Relaxed crystal structures

Zr5Os3 (P63/mcm), relaxed in r2SCAN:
{"group": "P6_3/mcm", "cell": {"a": 7.897, "c": 5.707}, "sites": [["Zr", "4d", "1/3", "2/3", 0], ["Zr", "6g", 0.2382, 0, 0.25], ["Os", "6g", 0.5978, 0, 0.25]]}

Zr5Zn3 (P63/mcm), relaxed in r2SCAN:
{"group": "P6_3/mcm", "cell": {"a": 8.288, "c": 5.309}, "sites": [["Zr", "4d", "1/3", "2/3", 0], ["Zr", "6g", 0.2395, 0, 0.25], ["Zn", "6g", 0.6034, 0, 0.25]]}
